Relaxed structures from a DFT study of an O vacancy holding one H in amorphous InGaZnO4

They can include metastable forms and reference structures, such as a clean host or a free molecule. Learned potentials proposed many of the starting structures, and made any amorphous part.

A periodic cell (Ga24HIn24O95Zn24, charge +1), relaxed in r2SCAN:
168
Lattice="12.9229 0 0 0 12.9229 0 0 0 12.9229" pbc="T T T"
Ga 11.226 1.957 0.043
O 5.793 0.682 0.104
O 9.721 2.984 0.083
O 8.509 8.337 0.085
Ga 6.985 5.008 0.21
Ga 12.716 10.799 0.269
O 1.586 4.002 0.648
In 3.78 0.436 0.669
O 8.783 5.517 0.667
O 11.234 9.883 0.735
O 10.855 0.189 0.841
Ga 9.658 7.105 0.992
O 6.44 10.441 0.975
Ga 3.36 4.164 1.206
In 6.771 8.389 1.25
O 4.682 8.156 1.311
O 3.403 11.094 1.286
O 8.057 12.862 1.421
Ga 0.153 0.704 1.679
O 12.099 2.334 1.685
O 6.886 3.788 1.674
O 0.351 11.78 1.651
Ga 1.769 6.944 1.832
O 2.052 0.878 1.944
Zn 6.592 1.097 1.856
In 9.168 3.868 1.94
In 12.828 4.351 1.935
Ga 5.139 11.041 2.061
O 3.211 5.843 2.182
Ga 9.652 12.882 2.244
O 4.985 12.816 2.492
O 10.368 7.657 2.571
Zn 10.907 9.554 2.617
Zn 2.109 11.782 2.561
O 2.211 8.541 2.667
O 3.647 3.28 2.817
O 0.361 6.273 2.81
O 10.952 4.476 2.92
O 7.231 7.279 2.876
Ga 4.029 8.425 2.978
O 10.275 11.45 3.24
O 9.59 1.517 3.31
O 4.881 9.985 3.525
O 12.714 0.72 3.603
Ga 6.699 3.697 3.566
O 6.504 1.83 3.696
In 2.109 2.157 3.757
In 11.447 2.408 3.85
Zn 3.814 5.021 3.835
Zn 11.098 6.315 3.755
O 0.498 3.45 3.875
O 8.45 4.236 3.887
O 12.251 9.741 4.088
Zn 1.286 9.345 4.177
Zn 5.051 0.6 4.319
O 5.673 4.96 4.336
Ga 6.293 6.704 4.287
O 1.633 11.257 4.292
O 4.559 7.445 4.42
In 12.398 11.864 4.545
Zn 8.201 1.407 4.719
Zn 0.956 6.298 4.74
Zn 9.2 11.297 4.835
O 3.258 0.923 4.861
O 7.913 9.869 4.855
Zn 6.038 10.305 5.03
O 2.712 5.504 5.376
O 12.168 5.702 5.431
O 10.226 7.649 5.456
Zn 9.258 3.994 5.625
O 1.519 8.002 5.58
O 5.149 11.97 5.641
Ga 8.528 8.352 5.703
Zn 11.56 8.999 5.692
O 8.181 12.69 5.821
O 11.045 2.949 5.856
Zn 12.872 3.903 5.909
O 7.079 7.214 5.878
Zn 3.37 7.368 5.914
O 7.803 2.776 6.017
O 10.831 11.697 6.041
In 2.693 12.193 5.967
O 1.752 2.996 6.325
O 0.616 12.751 6.4
Ga 2.88 4.373 6.819
Zn 10.923 6.245 6.809
O 2.636 10.338 6.848
H 5.77 9.621 6.881
Zn 6.511 12.388 6.87
O 4.546 3.782 7.342
Zn 1.271 9.063 7.255
O 12.319 9.601 7.329
O 9.677 4.832 7.411
O 8.544 8.78 7.521
Zn 4.262 9.863 7.623
In 9.391 12.456 7.585
In 1.001 1.582 7.73
Ga 7.675 2.276 7.723
O 4.148 7.731 7.692
O 2.94 0.578 7.84
In 12.322 11.689 7.759
O 6.25 1.108 7.949
In 6.525 7.956 7.859
In 10.851 2.842 8.146
O 12.79 3.545 8.058
O 9.27 1.494 8.231
O 2.273 5.406 8.25
In 4.388 1.991 8.382
O 11.297 7.208 8.395
O 12.036 0.884 8.51
In 10.34 9.086 8.606
O 7.527 11.815 8.577
Zn 5.78 4.614 8.677
O 6.932 6.147 8.781
O 10.475 11.209 8.827
Ga 8.597 5.129 8.916
Ga 2.955 7.004 8.923
O 7.505 3.597 8.97
O 1.436 8.084 9.003
Zn 0.778 4.651 9.266
O 4.194 10.859 9.262
O 0.854 11.694 9.433
Ga 12.67 7.509 9.569
In 2.895 12.496 9.784
Ga 6.453 12.893 9.756
O 6.26 8.683 9.883
O 1.547 1.468 10.041
O 4.701 3.521 10.029
O 10.22 3.769 10.023
O 4.741 0.748 10.09
Zn 8.155 10.697 10.124
O 9.025 8.979 10.29
O 11.873 8.989 10.349
In 12.624 0.427 10.499
O 12.794 5.935 10.509
O 9.009 6.046 10.456
O 3.786 6.495 10.479
Zn 0.383 10.229 10.536
Ga 5.201 10.038 10.555
O 7.397 1.16 10.783
O 1.871 4.31 10.945
Ga 3.705 4.708 10.966
In 7.627 7.481 10.997
O 6.419 11.38 10.992
In 8.794 2.623 11.055
O 10.595 1.111 11.255
In 10.737 5.372 11.44
In 5.629 2.213 11.601
O 11.988 11.622 11.635
O 7.072 3.743 11.81
O 4.024 9.285 11.763
O 9.023 11.207 11.886
O 2.912 12.251 11.883
In 1.737 2.431 11.959
In 10.296 9.165 11.955
Ga 10.326 12.387 12.109
Ga 0.854 5.437 12.17
O 1.16 9.918 12.312
O 0.097 1.299 12.488
O 6.346 6.712 12.526
In 4.087 7.19 12.513
O 10.866 7.175 12.501
Ga 2.876 10.507 12.529
O 3.662 2.386 12.712
O 4.279 4.99 12.706
O 12.199 4.631 12.756
Zn 7.239 11.904 12.818
O 1.82 6.853 12.889

A periodic cell (Ga24HIn24O95Zn24, charge +1), relaxed in HSE06:
168
Lattice="12.9229 0 0 0 12.9229 0 0 0 12.9229" pbc="T T T"
O 5.775 0.7 0.101
Ga 11.217 1.94 0.051
O 9.704 2.949 0.118
O 8.505 8.336 0.087
Ga 6.998 5.01 0.207
Ga 12.731 10.787 0.253
O 1.573 4.004 0.648
In 3.775 0.439 0.653
O 8.791 5.521 0.664
O 11.257 9.864 0.715
O 10.863 0.173 0.849
Ga 9.667 7.106 0.976
O 6.436 10.425 0.984
Ga 3.339 4.188 1.21
O 4.691 8.126 1.307
In 6.771 8.38 1.253
O 3.399 11.094 1.276
O 8.063 12.861 1.409
O 0.371 11.779 1.616
Ga 0.142 0.69 1.678
O 12.102 2.321 1.68
O 6.903 3.813 1.676
Ga 1.759 6.939 1.834
O 2.047 0.877 1.938
Zn 6.59 1.078 1.851
In 9.175 3.888 1.936
In 12.826 4.33 1.93
Ga 5.125 11.033 2.047
O 3.198 5.846 2.194
Ga 9.651 12.866 2.243
O 10.392 7.646 2.548
O 4.977 12.806 2.478
Zn 10.904 9.559 2.607
Zn 2.105 11.787 2.555
O 2.213 8.529 2.666
O 3.636 3.292 2.807
O 0.363 6.249 2.813
O 10.962 4.455 2.91
O 7.23 7.308 2.888
Ga 4.029 8.406 2.966
O 10.23 11.414 3.219
O 9.604 1.474 3.332
O 4.879 9.969 3.504
O 12.673 0.684 3.584
Ga 6.714 3.694 3.558
O 6.5 1.83 3.687
In 2.124 2.153 3.723
Zn 11.146 6.303 3.72
In 11.444 2.386 3.842
Zn 3.83 5.025 3.84
O 0.499 3.406 3.863
O 8.47 4.196 3.881
O 12.255 9.763 4.088
Zn 1.286 9.351 4.168
Zn 5.041 0.59 4.307
O 5.695 4.966 4.318
Ga 6.3 6.713 4.292
O 1.636 11.268 4.294
O 4.559 7.434 4.41
In 12.416 11.866 4.575
Zn 8.196 1.412 4.719
Zn 0.964 6.298 4.755
Zn 9.201 11.307 4.836
O 3.243 0.922 4.854
O 7.915 9.879 4.887
Zn 6.045 10.32 4.992
O 2.717 5.49 5.386
O 12.171 5.699 5.429
O 10.225 7.684 5.471
Zn 9.273 3.967 5.632
O 1.531 8.01 5.573
O 5.175 11.97 5.634
Ga 8.525 8.362 5.723
Zn 11.551 9.04 5.695
O 11.05 2.937 5.845
O 8.199 12.698 5.836
Zn 12.854 3.884 5.904
O 7.072 7.234 5.88
Zn 3.377 7.358 5.912
O 7.801 2.775 6.023
O 10.843 11.698 6.04
In 2.674 12.21 5.972
O 1.724 2.998 6.362
O 0.611 12.755 6.413
Ga 2.863 4.363 6.831
Zn 10.915 6.264 6.799
H 5.785 9.619 6.946
O 2.639 10.366 6.85
Zn 6.527 12.399 6.872
Zn 1.278 9.074 7.245
O 12.333 9.625 7.329
O 4.519 3.759 7.352
O 9.683 4.835 7.424
O 8.544 8.772 7.541
In 9.402 12.47 7.584
Ga 7.678 2.279 7.727
O 4.127 7.737 7.699
Zn 4.24 9.862 7.655
In 0.991 1.582 7.753
In 12.323 11.695 7.772
O 2.932 0.589 7.852
In 6.527 7.977 7.869
O 6.253 1.116 7.95
O 12.769 3.533 8.084
O 9.282 1.505 8.208
In 10.842 2.857 8.179
O 2.27 5.405 8.257
In 4.393 1.979 8.386
O 11.304 7.234 8.381
O 12.039 0.877 8.527
In 10.336 9.089 8.611
O 7.543 11.839 8.589
Zn 5.763 4.601 8.668
O 6.902 6.147 8.727
O 10.468 11.205 8.804
Ga 8.55 5.161 8.878
Ga 2.945 7.003 8.927
O 7.503 3.611 8.953
O 1.431 8.083 8.995
Zn 0.773 4.655 9.267
O 4.182 10.853 9.298
O 0.858 11.706 9.435
Ga 12.668 7.523 9.561
In 2.897 12.501 9.789
Ga 6.466 12.902 9.767
O 6.276 8.675 9.904
O 1.542 1.466 10.049
O 4.689 3.522 10.038
O 4.749 0.745 10.081
O 10.24 3.742 10.075
Zn 8.172 10.708 10.125
O 9.036 8.984 10.298
O 11.873 8.998 10.344
O 8.992 6.042 10.428
In 12.628 0.433 10.507
O 12.788 5.949 10.5
O 3.764 6.491 10.486
Zn 0.388 10.232 10.527
Ga 5.216 10.035 10.566
O 7.394 1.192 10.772
O 1.855 4.313 10.955
Ga 3.689 4.705 10.972
In 7.65 7.492 11.019
O 6.434 11.381 10.992
In 8.79 2.637 11.093
O 10.594 1.101 11.272
In 10.747 5.387 11.4
In 5.622 2.215 11.596
O 12.002 11.629 11.632
O 7.064 3.736 11.82
O 4.044 9.286 11.777
In 10.302 9.168 11.95
O 9.045 11.201 11.89
O 2.927 12.249 11.878
In 1.727 2.437 11.957
Ga 10.344 12.38 12.116
Ga 0.841 5.446 12.172
O 1.176 9.92 12.294
O 0.091 1.315 12.477
O 6.357 6.703 12.52
In 4.09 7.188 12.505
O 10.837 7.176 12.461
Ga 2.886 10.508 12.519
O 3.643 2.377 12.692
O 4.255 4.998 12.708
O 12.185 4.67 12.763
Zn 7.258 11.872 12.829
O 1.814 6.848 12.897

A periodic cell (Ga24HIn24O95Zn24, net moment 1 μB), relaxed in r2SCAN:
168
Lattice="12.9229 0 0 0 12.9229 0 0 0 12.9229" pbc="T T T"
O 9.818 3.105 0.032
O 5.792 0.633 0.085
Ga 11.239 1.944 0.061
O 8.514 8.35 0.064
Ga 7.06 5.012 0.162
Ga 12.728 10.742 0.26
In 3.778 0.399 0.67
O 1.608 3.973 0.657
O 8.829 5.524 0.727
O 11.217 9.881 0.743
O 10.859 0.185 0.884
Ga 9.664 7.15 0.997
O 6.452 10.43 1.019
Ga 3.382 4.157 1.19
In 6.772 8.359 1.218
O 4.675 8.158 1.305
O 3.413 11.083 1.289
O 8.078 12.9 1.36
O 0.362 11.739 1.63
Ga 0.139 0.662 1.682
O 12.111 2.323 1.69
O 6.933 3.806 1.682
Zn 6.592 1.09 1.844
Ga 1.797 6.925 1.818
O 2.044 0.847 1.939
In 9.173 3.85 1.982
In 12.844 4.348 1.969
Ga 5.145 11.029 2.096
O 3.258 5.839 2.156
Ga 9.627 12.863 2.275
O 5.005 12.814 2.491
O 10.354 7.682 2.576
Zn 10.866 9.575 2.643
Zn 2.097 11.734 2.571
O 2.175 8.532 2.673
O 3.666 3.274 2.807
O 0.4 6.252 2.785
O 10.952 4.469 2.945
O 7.207 7.268 2.878
Ga 3.997 8.439 2.967
O 9.556 1.552 3.272
O 10.197 11.437 3.296
O 12.678 0.669 3.58
Ga 6.717 3.714 3.581
O 4.784 10.007 3.558
O 6.504 1.841 3.686
In 2.119 2.149 3.734
In 11.451 2.37 3.843
Zn 3.818 5.016 3.827
Zn 10.873 6.274 3.84
O 0.498 3.413 3.861
O 8.459 4.276 3.927
Zn 1.151 9.297 4.174
O 12.121 9.721 4.205
Zn 5.051 0.601 4.319
Ga 6.273 6.73 4.303
O 1.573 11.208 4.289
O 5.678 4.973 4.359
O 4.529 7.443 4.409
In 12.369 11.853 4.588
Zn 8.196 1.381 4.723
Zn 0.876 6.286 4.719
O 7.773 9.814 4.694
O 3.236 0.883 4.821
Zn 9.143 11.185 4.939
Zn 5.929 10.234 5.112
O 2.671 5.477 5.342
O 10.08 7.381 5.362
O 12.164 5.634 5.475
Zn 9.289 3.968 5.649
O 1.451 7.978 5.572
Ga 8.482 8.367 5.626
O 5.108 11.996 5.653
O 11.054 2.865 5.841
Zn 3.275 7.356 5.846
Zn 11.195 9.07 5.775
O 8.155 12.671 5.817
Zn 12.854 3.862 5.915
O 7.002 7.295 5.94
In 2.678 12.164 5.949
O 7.813 2.759 6.009
O 10.844 11.91 6.071
O 1.717 2.95 6.284
O 0.633 12.76 6.404
Ga 2.815 4.342 6.783
Zn 10.915 6.231 6.828
O 9.425 9.489 6.792
H 5.713 9.581 6.797
O 2.6 10.322 6.856
Zn 6.494 12.414 6.853
Zn 1.207 9.058 7.234
O 4.465 3.683 7.255
O 12.297 9.643 7.325
O 9.797 4.711 7.444
Zn 4.279 9.885 7.551
In 9.379 12.466 7.59
In 1.005 1.565 7.735
Ga 7.649 2.337 7.737
O 3.968 7.731 7.655
O 2.925 0.538 7.84
In 12.308 11.722 7.759
In 6.095 7.323 7.917
O 6.248 1.132 7.952
In 10.855 2.799 8.129
O 12.803 3.49 8.069
O 2.219 5.356 8.235
O 9.216 1.513 8.273
In 4.36 1.945 8.379
O 11.206 7.203 8.434
O 12.04 0.884 8.54
Zn 5.673 4.597 8.536
In 10.432 9.19 8.605
O 7.512 11.804 8.557
O 7.878 6.723 8.698
O 7.417 3.804 8.829
Ga 2.829 6.967 8.924
O 10.488 11.324 8.932
Ga 8.797 5.107 9.015
O 1.336 8.059 9.012
O 4.191 10.835 9.23
Zn 0.734 4.614 9.289
O 0.851 11.669 9.443
Ga 12.584 7.447 9.616
Ga 6.433 12.851 9.743
O 6.124 8.527 9.785
In 2.887 12.453 9.781
O 4.689 3.488 9.994
O 10.174 3.738 9.989
O 4.732 0.703 10.087
O 1.557 1.433 10.06
Zn 8.223 10.763 10.118
O 9.034 9.007 10.21
O 11.867 8.984 10.378
In 12.627 0.389 10.51
O 12.776 5.885 10.536
O 3.732 6.481 10.452
Ga 5.206 9.96 10.481
Zn 0.428 10.17 10.515
O 7.375 1.152 10.734
O 8.866 5.754 10.795
In 7.67 7.453 10.82
O 1.866 4.28 10.946
Ga 3.698 4.688 10.927
O 6.428 11.305 10.962
In 8.81 2.561 11.07
O 10.568 1.088 11.302
In 5.612 2.179 11.589
In 10.625 5.235 11.701
O 4.042 9.262 11.748
O 11.993 11.604 11.657
O 7.088 3.652 11.849
In 10.279 9.155 11.946
O 9.026 11.192 11.906
O 2.91 12.217 11.882
In 1.742 2.411 11.973
Ga 0.863 5.433 12.164
Ga 10.342 12.357 12.16
O 1.181 9.877 12.303
O 0.089 1.282 12.485
O 6.379 6.704 12.48
In 4.122 7.166 12.491
O 10.877 7.173 12.506
Ga 2.9 10.476 12.529
O 3.674 2.349 12.711
O 4.283 4.966 12.664
O 12.243 4.624 12.816
Zn 7.212 11.87 12.817
O 1.845 6.837 12.876

A periodic cell (Ga24HIn24O95Zn24, net moment 1 μB), relaxed in HSE06:
168
Lattice="12.9229 0 0 0 12.9229 0 0 0 12.9229" pbc="T T T"
O 5.779 0.659 0.084
Ga 11.229 1.926 0.077
O 9.782 3.039 0.093
O 8.518 8.348 0.07
Ga 7.072 5.021 0.163
Ga 12.732 10.74 0.246
In 3.778 0.404 0.657
O 1.592 3.987 0.659
O 8.827 5.532 0.727
O 11.225 9.877 0.719
O 10.865 0.164 0.885
Ga 9.678 7.145 0.976
O 6.445 10.413 1.018
Ga 3.363 4.183 1.194
In 6.782 8.352 1.217
O 4.691 8.131 1.298
O 3.409 11.084 1.277
O 8.083 12.885 1.354
O 0.378 11.74 1.601
Ga 0.132 0.651 1.686
O 12.116 2.312 1.692
O 6.941 3.834 1.681
Zn 6.594 1.066 1.842
Ga 1.789 6.92 1.823
O 2.04 0.846 1.935
In 9.178 3.879 1.975
In 12.832 4.333 1.974
Ga 5.132 11.017 2.08
O 3.251 5.846 2.17
Ga 9.63 12.846 2.272
O 4.997 12.8 2.476
O 10.375 7.67 2.55
Zn 10.864 9.572 2.627
Zn 2.094 11.738 2.564
O 2.183 8.52 2.674
O 3.649 3.287 2.798
O 0.406 6.227 2.789
O 10.956 4.455 2.947
O 7.201 7.294 2.889
Ga 4.005 8.416 2.955
O 9.57 1.503 3.298
O 10.162 11.403 3.274
O 4.786 9.989 3.535
O 12.635 0.635 3.567
Ga 6.727 3.707 3.569
O 6.498 1.838 3.676
In 2.13 2.145 3.704
In 11.444 2.349 3.841
Zn 3.832 5.018 3.834
Zn 10.893 6.279 3.832
O 0.497 3.371 3.853
O 8.472 4.233 3.921
Zn 1.155 9.305 4.167
O 12.123 9.734 4.204
Zn 5.038 0.585 4.308
O 5.699 4.974 4.343
Ga 6.281 6.732 4.308
O 1.571 11.221 4.29
O 4.536 7.437 4.405
In 12.378 11.848 4.611
Zn 8.19 1.379 4.723
Zn 0.883 6.281 4.731
O 7.774 9.808 4.717
O 3.222 0.885 4.815
Zn 9.129 11.194 4.92
Zn 5.926 10.237 5.088
O 2.679 5.466 5.354
O 10.089 7.385 5.356
O 12.174 5.628 5.482
O 1.46 7.984 5.565
Ga 8.493 8.365 5.63
Zn 9.293 3.938 5.659
O 5.118 11.991 5.651
O 11.057 2.857 5.835
Zn 3.278 7.347 5.842
Zn 11.2 9.089 5.785
O 8.162 12.665 5.826
Zn 12.842 3.844 5.913
O 7.01 7.3 5.946
O 7.806 2.75 6.015
In 2.658 12.184 5.954
O 10.854 11.899 6.073
O 1.698 2.958 6.322
O 0.629 12.771 6.418
Ga 2.812 4.336 6.797
Zn 10.91 6.229 6.826
O 9.435 9.467 6.807
H 5.707 9.567 6.82
O 2.594 10.353 6.855
Zn 6.5 12.418 6.857
Zn 1.215 9.064 7.228
O 4.453 3.672 7.273
O 12.31 9.665 7.332
O 9.796 4.71 7.462
Zn 4.256 9.905 7.575
In 9.384 12.459 7.581
Ga 7.654 2.325 7.74
O 3.951 7.742 7.658
In 1.001 1.569 7.754
In 12.311 11.735 7.768
O 2.922 0.561 7.854
In 6.078 7.381 7.902
O 6.249 1.131 7.957
In 10.849 2.797 8.149
O 12.784 3.48 8.098
O 9.231 1.505 8.233
O 2.22 5.354 8.246
In 4.372 1.946 8.389
O 11.224 7.226 8.419
Zn 5.673 4.606 8.536
O 12.05 0.885 8.557
In 10.446 9.201 8.608
O 7.523 11.82 8.568
O 7.782 6.664 8.728
O 7.409 3.789 8.819
Ga 2.832 6.963 8.926
O 10.492 11.325 8.914
Ga 8.772 5.089 9.013
O 1.339 8.049 9.004
Zn 0.736 4.615 9.292
O 4.176 10.846 9.256
O 0.857 11.691 9.446
Ga 12.59 7.463 9.606
O 6.135 8.557 9.78
In 2.889 12.472 9.787
Ga 6.45 12.868 9.755
O 4.68 3.494 10.008
O 10.165 3.716 10.011
O 4.743 0.71 10.085
O 1.556 1.44 10.074
Zn 8.217 10.751 10.112
O 9.035 8.995 10.2
O 11.866 8.991 10.372
In 12.633 0.404 10.518
O 12.76 5.895 10.536
O 3.719 6.483 10.461
Ga 5.208 9.976 10.489
Zn 0.416 10.192 10.511
O 7.379 1.186 10.73
O 8.917 5.783 10.765
In 7.664 7.441 10.799
Ga 3.688 4.691 10.934
O 1.855 4.286 10.958
O 6.436 11.316 10.963
In 8.811 2.576 11.13
O 10.569 1.086 11.316
In 5.611 2.19 11.587
In 10.703 5.296 11.602
O 12.007 11.619 11.65
O 4.053 9.269 11.757
O 7.082 3.666 11.851
In 10.265 9.156 11.938
O 9.047 11.183 11.894
O 2.927 12.222 11.879
In 1.736 2.417 11.976
Ga 0.863 5.427 12.183
Ga 10.354 12.352 12.154
O 1.188 9.889 12.289
O 0.085 1.302 12.478
O 6.388 6.702 12.459
In 4.126 7.171 12.483
O 10.878 7.191 12.483
Ga 2.902 10.483 12.519
O 3.657 2.349 12.703
O 4.259 4.981 12.669
O 12.225 4.642 12.815
Zn 7.23 11.842 12.825
O 1.838 6.833 12.886

A periodic cell (Ga24HIn24O95Zn24, charge -1), relaxed in r2SCAN:
168
Lattice="12.9229 0 0 0 12.9229 0 0 0 12.9229" pbc="T T T"
O 8.518 8.337 0.023
O 5.795 0.719 0.124
Ga 11.168 1.873 0.062
O 9.709 2.969 0.107
Ga 7.012 5.042 0.197
Ga 12.656 10.8 0.304
O 1.576 3.971 0.648
In 3.79 0.426 0.695
O 8.796 5.517 0.695
O 10.774 0.124 0.845
O 11.183 9.871 0.764
Ga 9.659 7.121 0.941
O 6.396 10.421 0.986
In 6.755 8.361 1.138
Ga 3.361 4.122 1.179
O 4.663 8.145 1.314
O 3.39 11.097 1.342
O 8.015 12.811 1.467
Ga 0.163 0.708 1.681
O 12.056 2.308 1.68
O 6.9 3.81 1.696
O 0.328 11.78 1.669
Ga 1.794 6.915 1.822
O 2.05 0.871 1.949
Zn 6.593 1.107 1.875
In 12.803 4.347 1.944
In 9.155 3.87 1.957
O 3.24 5.81 2.144
Ga 5.142 11.038 2.116
Ga 9.612 12.82 2.29
O 10.349 7.646 2.53
O 5 12.821 2.505
Zn 2.086 11.789 2.608
O 7.212 7.212 2.75
O 2.178 8.525 2.665
Zn 10.839 9.537 2.655
O 3.638 3.258 2.813
O 0.389 6.248 2.781
O 10.932 4.467 2.941
Ga 3.999 8.459 2.971
O 9.561 1.481 3.326
O 10.222 11.414 3.321
O 12.717 0.702 3.6
Ga 6.721 3.696 3.595
O 4.8 10.012 3.58
O 6.515 1.833 3.721
In 2.089 2.157 3.786
In 11.43 2.365 3.842
O 0.471 3.431 3.835
Zn 3.822 5.005 3.811
Zn 10.889 6.279 3.823
O 8.464 4.251 3.923
Ga 6.296 6.717 4.19
Zn 1.153 9.29 4.161
O 12.13 9.699 4.183
Zn 5.058 0.605 4.344
O 5.683 4.97 4.341
O 1.558 11.199 4.301
O 4.552 7.426 4.377
In 12.35 11.851 4.55
Zn 0.902 6.277 4.709
O 7.791 9.818 4.693
O 3.222 0.846 4.799
Zn 8.201 1.346 4.772
Zn 9.175 11.181 4.996
Zn 5.938 10.237 5.152
O 2.696 5.468 5.344
O 10.108 7.395 5.35
O 12.177 5.645 5.458
O 1.489 7.968 5.546
Zn 9.306 3.946 5.644
Ga 8.508 8.384 5.636
O 5.14 12.034 5.67
O 11.053 2.883 5.846
O 7.074 7.235 5.805
Zn 3.316 7.356 5.843
Zn 11.237 9.062 5.775
Zn 12.848 3.868 5.9
O 8.177 12.652 5.893
O 7.821 2.758 6.031
In 2.696 12.144 5.96
O 10.867 11.925 6.069
O 1.707 2.932 6.226
O 0.656 12.772 6.39
Ga 2.846 4.293 6.755
Zn 10.942 6.246 6.815
O 9.468 9.516 6.778
H 5.749 9.656 6.792
O 2.661 10.314 6.862
Zn 6.512 12.359 6.919
O 4.452 3.525 7.184
Zn 1.265 9.057 7.213
O 12.349 9.633 7.304
O 9.802 4.733 7.453
In 6.087 6.813 7.634
O 4.009 7.789 7.637
Zn 4.327 9.844 7.63
In 1.013 1.568 7.716
In 12.355 11.723 7.728
In 9.4 12.452 7.665
Ga 7.676 2.339 7.764
O 2.907 0.506 7.856
O 6.292 1.116 7.999
O 12.833 3.524 8.036
In 10.882 2.821 8.177
O 2.313 5.31 8.234
O 9.247 1.524 8.285
In 4.369 1.877 8.383
O 11.244 7.21 8.419
O 12.057 0.915 8.521
Zn 5.598 4.527 8.507
O 7.92 6.928 8.612
In 10.47 9.214 8.603
O 7.517 11.778 8.626
O 7.453 3.815 8.848
Ga 8.691 5.261 8.87
Ga 2.91 6.957 8.879
O 1.391 8.013 8.947
O 10.609 11.34 8.92
Zn 0.788 4.62 9.269
O 4.144 10.815 9.299
O 0.847 11.694 9.467
Ga 12.647 7.475 9.567
In 2.875 12.457 9.818
Ga 6.484 12.906 9.792
O 4.663 3.483 9.978
O 4.729 0.716 10.113
O 1.535 1.437 10.073
O 10.384 3.667 10.101
O 6.371 8.876 10.076
Zn 7.883 10.462 10.127
O 9.129 8.974 10.196
O 11.917 8.976 10.364
In 12.58 0.399 10.504
O 12.8 5.902 10.507
O 3.731 6.503 10.462
Ga 5.135 10.067 10.646
Zn 0.387 10.234 10.569
O 7.389 1.257 10.743
O 8.878 5.711 10.681
In 7.697 7.445 10.797
O 1.868 4.284 10.946
Ga 3.702 4.705 10.914
In 8.79 2.715 11.068
O 6.332 11.466 11.064
O 10.562 1.065 11.274
In 10.761 5.335 11.468
In 5.603 2.22 11.599
O 11.939 11.588 11.656
O 7.035 3.732 11.841
O 3.942 9.277 11.81
In 10.282 9.192 11.932
O 8.952 11.149 11.872
O 2.903 12.237 11.928
In 1.715 2.402 11.969
Ga 10.251 12.337 12.086
Ga 0.872 5.421 12.176
O 10.864 7.187 12.443
O 1.116 9.922 12.367
O 0.072 1.258 12.51
O 6.353 6.716 12.466
In 4.092 7.172 12.5
Ga 2.828 10.502 12.603
O 3.644 2.376 12.729
O 4.259 4.969 12.663
O 12.213 4.671 12.801
Zn 7.224 11.874 12.845
O 1.832 6.842 12.878
